Relaxed point defects in Rh6BeSn5B (P-62m)

Each is one defect in a periodic cell, named by the atoms that it adds and removes. Nearby atoms may have rearranged, and its site needn't be the most stable one. Unless it was free, the lattice is the bulk crystal's, which may come from another functional.

One interstitial H atom (BBeHRh6Sn5), relaxed in r2SCAN with the lattice free:
14
Lattice="-0.0001 0 -5.6432 -3.3767 -5.7328 0.0001 -3.3524 5.7187 0" pbc="T T T"
Rh -0.849 -1.407 -4.215
Rh -5.012 0.106 -4.204
Rh -0.918 1.563 -4.197
B -3.368 -5.619 -2.829
Sn -3.835 -1.89 -2.829
H -1.886 -1.584 -2.829
Sn -3.395 1.93 -2.829
Rh -5.012 0.106 -1.454
Rh -0.918 1.563 -1.461
Rh -0.849 -1.407 -1.443
Be -3.388 -5.624 -0.007
Sn -2.086 -3.343 -0.007
Sn -5.438 -2.205 -0.007
Sn -2.694 0.072 -0.007
